Relaxed structures from a DFT study of these cases:
- trichloro(cyclopentadienyl)hafnium adsorbed on a full inhibitor layer of (dimethylamino)trimethylsilane (bound by SiMe3(NMe2) → SiC5H14N* + ½ H2; 2.0 per nm²) on bare W(110)
- the reaction [C5H14NSi]* + HfCpCl3 → Cl* + [C5H14NSi]Hf(C5H5)Cl2* (HfCpCl3 = trichloro(cyclopentadienyl)hafnium) at a full inhibitor layer of (dimethylamino)trimethylsilane (bound by SiMe3(NMe2) → SiC5H14N* + ½ H2; 2.0 per nm²) on bare W(110)
- the reaction HfCpCl3 → C5H4Cl3Hf* + H* (by C-H scission; HfCpCl3 = trichloro(cyclopentadienyl)hafnium) at a full inhibitor layer of (dimethylamino)trimethylsilane (bound by SiMe3(NMe2) → SiC5H14N* + ½ H2; 2.0 per nm²) on bare W(110)
- the reaction HfCpCl3 → Hf(C5H5)Cl2* + Cl* (HfCpCl3 = trichloro(cyclopentadienyl)hafnium) at a full inhibitor layer of (dimethylamino)trimethylsilane (bound by SiMe3(NMe2) → SiC5H14N* + ½ H2; 2.0 per nm²) on bare W(110)
- trichloro(cyclopentadienyl)hafnium adsorbed on a full inhibitor layer of (dimethylamino)trimethylsilane (bound by SiMe3(NMe2) → SiC5H14N* + ½ H2; 2.0 per nm²), less one molecule per cell, on bare W(110)
- the reaction HfCpCl3 → Hf(C5H5)Cl2* + Cl* (HfCpCl3 = trichloro(cyclopentadienyl)hafnium) at a full inhibitor layer of (dimethylamino)trimethylsilane (bound by SiMe3(NMe2) → SiC5H14N* + ½ H2; 2.0 per nm²), less one molecule per cell, on bare W(110)

They can include metastable forms and reference structures, such as a clean host or a free molecule. Learned potentials proposed many of the starting structures, and made any amorphous part.

A slab (C15Cl3H33HfN2Si2W84), relaxed in r2SCAN+rVV10 with the first 42 atoms held:
140
Lattice="12.9382 0 0 -5.9863 11.47 0 0 0 25" pbc="T T F"
W 3.862 0.273 6
W 11.586 0.819 6
W 6.373 1.365 6
W 1.159 1.912 6
W 8.883 2.458 6
W 3.669 3.004 6
W -1.545 3.55 6
W 6.179 4.096 6
W 0.965 4.643 6
W 8.69 5.189 6
W 3.476 5.735 6
W -1.738 6.281 6
W 5.986 6.827 6
W 0.772 7.374 6
W 8.497 7.92 6
W 3.283 8.466 6
W -1.931 9.012 6
W 5.793 9.558 6
W 0.579 10.104 6
W -4.635 10.651 6
W 3.09 11.197 6
W 0 0 8.235
W 7.724 0.546 8.235
W 2.51 1.092 8.235
W 10.235 1.639 8.235
W 5.021 2.185 8.235
W -0.193 2.731 8.235
W 7.531 3.277 8.235
W 2.317 3.823 8.235
W 10.042 4.37 8.235
W 4.828 4.916 8.235
W -0.386 5.462 8.235
W 7.338 6.008 8.235
W 2.124 6.554 8.235
W -3.09 7.101 8.235
W 4.635 7.647 8.235
W -0.579 8.193 8.235
W 7.145 8.739 8.235
W 1.931 9.285 8.235
W -3.283 9.832 8.235
W 4.441 10.378 8.235
W -0.772 10.924 8.235
W 5.802 9.553 10.442
W 3.869 0.262 10.47
W 11.59 0.82 10.476
W 6.365 1.382 10.454
W 1.167 1.932 10.484
W 8.884 2.462 10.479
W 3.669 2.994 10.468
W -1.541 3.547 10.465
W 6.185 4.118 10.483
W 0.957 4.636 10.474
W 8.688 5.186 10.487
W 3.468 5.725 10.473
W -1.745 6.264 10.473
W 5.98 6.83 10.464
W 0.779 7.388 10.485
W 8.495 7.912 10.48
W 3.276 8.467 10.479
W -1.937 9.009 10.468
W 0.583 10.109 10.495
W -4.629 10.661 10.476
W 3.071 11.183 10.473
W 0.016 0.024 12.613
W 10.242 1.641 12.586
W 5.068 2.192 12.618
W 4.834 4.931 12.59
W -0.425 5.452 12.597
W 2.129 6.551 12.626
W -3.104 7.095 12.622
W 4.606 7.667 12.6
W -0.601 8.187 12.612
W 7.121 8.776 12.597
W 4.426 10.353 12.618
W -0.733 10.934 12.596
W 7.759 0.511 12.664
W 2.578 1.085 12.67
W -0.199 2.748 12.723
W 7.557 3.258 12.652
W 2.292 3.807 12.727
W 9.994 4.375 12.726
W -3.315 9.798 12.682
W 7.319 6.07 12.757
W 1.885 9.223 12.819
C 9.381 0.28 14.298
H 4.164 10.886 14.507
C 8.933 3.771 14.645
H -1.263 2.746 14.74
H 7.882 3.317 14.696
H 9.935 1.116 14.789
Cl -3.053 11.112 14.854
Cl 2.416 4.71 15.092
H 5.1 5.859 15.113
N 7.201 6.093 15.13
H 12.392 0.15 15.187
Hf 1.885 2.201 15.215
H 9.488 3.007 15.205
H -2.734 7.218 15.195
N 1.92 9.348 15.197
H 6.219 7.952 15.327
H 7.987 8.063 15.33
H 5.855 0.452 15.427
H 5.989 4.34 15.361
H 2.759 7.426 15.448
H -0.198 9.523 15.378
C -0.539 2.38 15.487
H 0.44 7.872 15.497
H 3.94 8.738 15.456
C 5.973 5.403 15.605
Si 2.247 11.088 15.65
C 7.138 7.471 15.678
C -0.215 1.014 15.759
Si 8.683 5.243 15.754
C 2.944 8.446 15.79
C 0.617 8.916 15.773
C -2.867 6.471 15.99
C 6.69 0.532 16.121
H -1.92 5.927 16.053
H 6.927 1.598 16.19
C -0.001 3.165 16.547
H -0.061 4.24 16.617
Cl 3.855 2.256 16.655
H 5.848 5.519 16.688
H 7.126 7.454 16.777
C 0.557 0.982 16.943
H -3.017 7.013 16.93
H 2.896 8.47 16.884
H 0.632 8.995 16.869
H 6.354 0.21 17.111
H 4.294 10.671 17.068
C 3.306 11.117 17.202
H 0.999 0.103 17.388
C 0.668 2.307 17.437
H 9.445 0.696 17.478
H 7.554 3.824 17.499
C 8.315 4.606 17.485
H 9.237 4.177 17.89
H 2.819 10.629 18.05
H 8.002 5.396 18.173
H 1.229 2.607 18.308

A slab (C15Cl3H33HfN2Si2W84), relaxed in r2SCAN+rVV10 with the first 42 atoms held:
140
Lattice="12.9382 0 0 -5.9863 11.47 0 0 0 25" pbc="T T F"
W 3.862 0.273 6
W 11.586 0.819 6
W 6.373 1.365 6
W 1.159 1.912 6
W 8.883 2.458 6
W 3.669 3.004 6
W -1.545 3.55 6
W 6.179 4.096 6
W 0.965 4.643 6
W 8.69 5.189 6
W 3.476 5.735 6
W -1.738 6.281 6
W 5.986 6.827 6
W 0.772 7.374 6
W 8.497 7.92 6
W 3.283 8.466 6
W -1.931 9.012 6
W 5.793 9.558 6
W 0.579 10.104 6
W -4.635 10.651 6
W 3.09 11.197 6
W 0 0 8.235
W 7.724 0.546 8.235
W 2.51 1.092 8.235
W 10.235 1.639 8.235
W 5.021 2.185 8.235
W -0.193 2.731 8.235
W 7.531 3.277 8.235
W 2.317 3.823 8.235
W 10.042 4.37 8.235
W 4.828 4.916 8.235
W -0.386 5.462 8.235
W 7.338 6.008 8.235
W 2.124 6.554 8.235
W -3.09 7.101 8.235
W 4.635 7.647 8.235
W -0.579 8.193 8.235
W 7.145 8.739 8.235
W 1.931 9.285 8.235
W -3.283 9.832 8.235
W 4.441 10.378 8.235
W -0.772 10.924 8.235
W 3.877 0.271 10.462
W 11.587 0.821 10.484
W 6.37 1.378 10.463
W 1.162 1.917 10.47
W 8.877 2.454 10.479
W 3.671 2.997 10.47
W -1.546 3.559 10.463
W 6.177 4.105 10.486
W 0.952 4.639 10.474
W 8.684 5.183 10.491
W 3.472 5.729 10.46
W -1.745 6.268 10.474
W 5.982 6.83 10.465
W 0.774 7.377 10.491
W 8.486 7.904 10.477
W 3.283 8.473 10.475
W -1.936 9.005 10.455
W 5.809 9.559 10.451
W 0.582 10.106 10.495
W -4.631 10.664 10.474
W 3.074 11.181 10.473
W 10.242 1.624 12.611
W 5.075 2.205 12.649
W 4.82 4.927 12.609
W 2.126 6.56 12.608
W -3.114 7.09 12.629
W 4.596 7.659 12.594
W -0.609 8.18 12.628
W 7.133 8.781 12.601
W -3.287 9.791 12.607
W 4.451 10.356 12.616
W -0.757 10.886 12.587
W 0.061 0.047 12.716
W 7.777 0.491 12.667
W 2.547 1.053 12.659
W -0.247 2.728 12.673
W 7.547 3.24 12.67
W 2.335 3.834 12.657
W 9.956 4.377 12.689
W -0.396 5.474 12.667
W 7.292 6.064 12.741
W 1.879 9.228 12.818
C 9.433 0.236 14.325
H 4.265 10.874 14.497
C 8.917 3.798 14.633
H 7.895 3.299 14.728
H 9.985 1.098 14.79
Cl 3.861 1.3 14.828
Cl -0.551 3.996 14.881
Hf 1.291 2.05 15.039
H 5.072 5.809 15.138
N 7.163 6.1 15.125
H -2.786 7.301 15.083
H 9.547 3.066 15.157
Cl 2.599 4.203 15.215
N 1.858 9.313 15.195
H 6.122 7.926 15.319
H 7.884 8.096 15.273
H 6.008 4.32 15.373
H 2.401 7.281 15.4
H 0.178 8.051 15.417
H 3.766 8.407 15.439
H -0.214 9.779 15.39
H 6.462 10.907 15.449
H 6.171 0.719 15.605
C 5.964 5.381 15.62
Si 8.679 5.293 15.715
C 7.065 7.481 15.654
C 0.504 9.043 15.75
Si 2.387 10.992 15.702
C 2.737 8.256 15.765
C -2.922 6.584 15.908
C 0.048 0.135 16.082
H -1.956 6.096 16.052
H -3.91 10.699 16.17
C 6.981 0.587 16.315
C 1.4 0.011 16.482
H 7.407 1.577 16.512
H 11.476 1.714 16.519
C -0.468 1.318 16.662
H 5.853 5.501 16.706
H -3.141 7.178 16.803
H 7.084 7.486 16.753
H 0.527 9.053 16.849
H 2.689 8.255 16.861
H 4.439 10.266 16.994
C 3.502 10.786 17.2
H 6.583 0.202 17.259
C 1.718 1.119 17.31
C 0.562 1.929 17.42
H 7.645 3.886 17.529
C 8.382 4.689 17.475
H 9.744 0.309 17.579
H 2.68 1.321 17.757
H 9.326 4.296 17.867
H 0.484 2.856 17.968
H 2.992 10.258 18.011
H 8.065 5.488 18.151

A slab (C15Cl3H33HfN2Si2W84), relaxed in r2SCAN+rVV10 with the first 42 atoms held:
140
Lattice="12.9382 0 0 -5.9863 11.47 0 0 0 25" pbc="T T F"
W 3.862 0.273 6
W 11.586 0.819 6
W 6.373 1.365 6
W 1.159 1.912 6
W 8.883 2.458 6
W 3.669 3.004 6
W -1.545 3.55 6
W 6.179 4.096 6
W 0.965 4.643 6
W 8.69 5.189 6
W 3.476 5.735 6
W -1.738 6.281 6
W 5.986 6.827 6
W 0.772 7.374 6
W 8.497 7.92 6
W 3.283 8.466 6
W -1.931 9.012 6
W 5.793 9.558 6
W 0.579 10.104 6
W -4.635 10.651 6
W 3.09 11.197 6
W 0 0 8.235
W 7.724 0.546 8.235
W 2.51 1.092 8.235
W 10.235 1.639 8.235
W 5.021 2.185 8.235
W -0.193 2.731 8.235
W 7.531 3.277 8.235
W 2.317 3.823 8.235
W 10.042 4.37 8.235
W 4.828 4.916 8.235
W -0.386 5.462 8.235
W 7.338 6.008 8.235
W 2.124 6.554 8.235
W -3.09 7.101 8.235
W 4.635 7.647 8.235
W -0.579 8.193 8.235
W 7.145 8.739 8.235
W 1.931 9.285 8.235
W -3.283 9.832 8.235
W 4.441 10.378 8.235
W -0.772 10.924 8.235
W 3.878 0.27 10.463
W 11.587 0.821 10.484
W 6.37 1.379 10.462
W 1.161 1.917 10.471
W 8.877 2.454 10.479
W 3.671 2.997 10.469
W -1.546 3.559 10.463
W 6.177 4.106 10.485
W 0.952 4.639 10.475
W 8.684 5.183 10.49
W 3.472 5.73 10.46
W -1.744 6.269 10.474
W 5.982 6.831 10.465
W 0.774 7.377 10.492
W 8.486 7.904 10.477
W 3.283 8.473 10.475
W -1.935 9.005 10.455
W 5.809 9.558 10.452
W 0.582 10.106 10.495
W -4.631 10.663 10.474
W 3.073 11.181 10.473
W 10.243 1.624 12.61
W 5.076 2.205 12.646
W 4.821 4.927 12.608
W 2.126 6.56 12.608
W -3.114 7.09 12.627
W 4.597 7.659 12.596
W -0.611 8.18 12.627
W 7.132 8.781 12.602
W -3.288 9.79 12.607
W 4.451 10.354 12.617
W -0.758 10.887 12.587
W 0.061 0.046 12.717
W 7.779 0.489 12.665
W 2.546 1.052 12.659
W -0.248 2.727 12.674
W 7.548 3.241 12.67
W 2.336 3.834 12.656
W 9.956 4.379 12.688
W -0.395 5.474 12.669
W 7.292 6.062 12.742
W 1.878 9.229 12.819
C 9.437 0.235 14.323
H 4.27 10.87 14.494
C 8.917 3.792 14.631
H 7.897 3.287 14.727
H 9.993 1.095 14.787
Cl 3.874 1.296 14.822
Cl -0.545 3.984 14.884
Hf 1.298 2.051 15.041
H 5.072 5.822 15.133
N 7.166 6.097 15.126
H -2.757 7.26 15.106
H 9.551 3.061 15.152
Cl 2.607 4.201 15.214
N 1.843 9.322 15.196
H 6.14 7.931 15.317
H 7.904 8.087 15.279
H 5.996 4.326 15.375
H 2.341 7.28 15.408
H 0.136 8.092 15.405
H 3.731 8.377 15.448
H -0.221 9.829 15.382
H 6.455 10.919 15.469
H 6.212 0.772 15.609
C 5.96 5.388 15.619
Si 8.672 5.278 15.722
C 7.078 7.479 15.656
C 0.48 9.077 15.742
Si 2.396 10.992 15.704
C 2.698 8.248 15.772
C -2.922 6.557 15.936
C 0.053 0.143 16.096
H -1.967 6.055 16.106
H -3.908 10.696 16.152
C 7.009 0.606 16.327
C 1.41 0.011 16.476
H 7.457 1.581 16.549
H 11.495 1.727 16.562
C -0.448 1.326 16.687
H 5.847 5.511 16.703
H -3.152 7.16 16.821
H 7.092 7.482 16.755
H 0.499 9.082 16.841
H 2.647 8.251 16.866
H 4.439 10.222 16.983
C 3.518 10.767 17.195
H 6.588 0.214 17.257
C 1.745 1.113 17.303
C 0.596 1.929 17.432
H 7.611 3.863 17.517
C 8.361 4.656 17.474
H 9.787 0.284 17.569
H 2.714 1.308 17.738
H 9.298 4.243 17.861
H 0.53 2.855 17.985
H 3 10.254 18.01
H 8.055 5.45 18.16

A slab (C15Cl3H33HfN2Si2W84), relaxed in r2SCAN+rVV10 with the first 42 atoms held:
140
Lattice="12.9382 0 0 -5.9863 11.47 0 0 0 25" pbc="T T F"
W 3.862 0.273 6
W 11.586 0.819 6
W 6.373 1.365 6
W 1.159 1.912 6
W 8.883 2.458 6
W 3.669 3.004 6
W -1.545 3.55 6
W 6.179 4.096 6
W 0.965 4.643 6
W 8.69 5.189 6
W 3.476 5.735 6
W -1.738 6.281 6
W 5.986 6.827 6
W 0.772 7.374 6
W 8.497 7.92 6
W 3.283 8.466 6
W -1.931 9.012 6
W 5.793 9.558 6
W 0.579 10.104 6
W -4.635 10.651 6
W 3.09 11.197 6
W 0 0 8.235
W 7.724 0.546 8.235
W 2.51 1.092 8.235
W 10.235 1.639 8.235
W 5.021 2.185 8.235
W -0.193 2.731 8.235
W 7.531 3.277 8.235
W 2.317 3.823 8.235
W 10.042 4.37 8.235
W 4.828 4.916 8.235
W -0.386 5.462 8.235
W 7.338 6.008 8.235
W 2.124 6.554 8.235
W -3.09 7.101 8.235
W 4.635 7.647 8.235
W -0.579 8.193 8.235
W 7.145 8.739 8.235
W 1.931 9.285 8.235
W -3.283 9.832 8.235
W 4.441 10.378 8.235
W -0.772 10.924 8.235
W 5.806 9.556 10.449
W 3.88 0.266 10.467
W 11.584 0.821 10.48
W 6.365 1.369 10.47
W 1.158 1.919 10.468
W 8.878 2.455 10.476
W 3.67 2.995 10.473
W -1.547 3.56 10.458
W 6.182 4.109 10.475
W 0.954 4.64 10.481
W 8.688 5.185 10.488
W 3.47 5.725 10.467
W -1.741 6.27 10.477
W 5.983 6.829 10.465
W 0.775 7.375 10.491
W 8.488 7.905 10.475
W 3.286 8.469 10.474
W -1.931 9.014 10.463
W 0.588 10.096 10.485
W -4.634 10.66 10.473
W 3.07 11.18 10.473
W 10.239 1.623 12.61
W 5.105 2.229 12.623
W 4.825 4.923 12.611
W 2.122 6.551 12.61
W -3.114 7.087 12.632
W 4.593 7.659 12.595
W -0.615 8.203 12.624
W 7.126 8.778 12.606
W -3.321 9.773 12.61
W 4.444 10.346 12.614
W -0.792 10.898 12.642
W 0.054 0.037 12.707
W 7.784 0.487 12.662
W 2.522 1.062 12.666
W -0.261 2.741 12.657
W 7.555 3.241 12.665
W 2.356 3.8 12.694
W 9.962 4.381 12.684
W -0.391 5.471 12.674
W 7.291 6.061 12.738
W 1.873 9.233 12.814
C 9.459 0.226 14.326
H 4.305 10.871 14.491
Cl 4.261 0.9 14.565
C 8.919 3.793 14.628
H 7.901 3.285 14.723
H 10.015 1.091 14.784
Cl -0.555 3.942 14.943
Hf 1.161 2 15.012
H 5.062 5.788 15.117
N 7.154 6.087 15.12
H -2.804 7.294 15.103
H 9.552 3.062 15.152
N 1.832 9.321 15.193
Cl 2.7 3.933 15.275
H 6.106 7.908 15.327
H 7.869 8.084 15.283
H 6.006 4.302 15.358
H 2.287 7.267 15.384
H 0.108 8.116 15.414
H 3.701 8.332 15.429
H -0.22 9.859 15.397
H 6.556 1.18 15.574
C 5.954 5.363 15.605
H 6.473 10.815 15.55
Si 8.667 5.28 15.717
C 7.051 7.465 15.659
C 0.47 9.095 15.749
Si 2.425 10.979 15.708
C 2.667 8.224 15.756
C -2.937 6.572 15.923
H -3.825 10.635 15.927
C 0.121 0.027 16.141
H -1.97 6.085 16.065
C -4.466 11.396 16.348
C 7.111 0.672 16.359
H 5.833 5.481 16.689
C -0.337 1.17 16.84
H -3.159 7.158 16.822
H 7.071 7.463 16.758
H 0.499 9.096 16.849
H 7.658 1.432 16.929
H 11.587 1.54 16.853
H 2.619 8.216 16.852
H 6.411 0.192 17.046
H 4.439 10.1 16.973
C 1.921 1.01 17.166
C 3.548 10.692 17.189
H 2.931 1.229 17.481
C 0.771 1.78 17.474
H 7.609 3.867 17.511
C 8.35 4.668 17.471
H 9.867 0.191 17.568
H 9.288 4.27 17.87
H 3.009 10.203 18.006
H 0.751 2.686 18.061
H 8.028 5.464 18.148
